Relaxed crystal structures

RbNa2Ag3Sb2 (R-3m), relaxed in r2SCAN+rVV10:
{"group": "R-3m", "cell": {"a": 5.806, "c": 22.426}, "sites": [["Rb", "3b", 0, 0, 0.5], ["Na", "6c", 0, 0, 0.0842], ["Ag", "9e", 0.5, 0, 0], ["Sb", "6c", 0, 0, 0.2378]]}

CsNa2Ag3Sb2 (R-3m), relaxed in r2SCAN+rVV10:
{"group": "R-3m", "cell": {"a": 5.845, "c": 23.269}, "sites": [["Cs", "3b", 0, 0, 0.5], ["Na", "6c", 0, 0, 0.0801], ["Ag", "9e", 0.5, 0, 0], ["Sb", "6c", 0, 0, 0.2417]]}
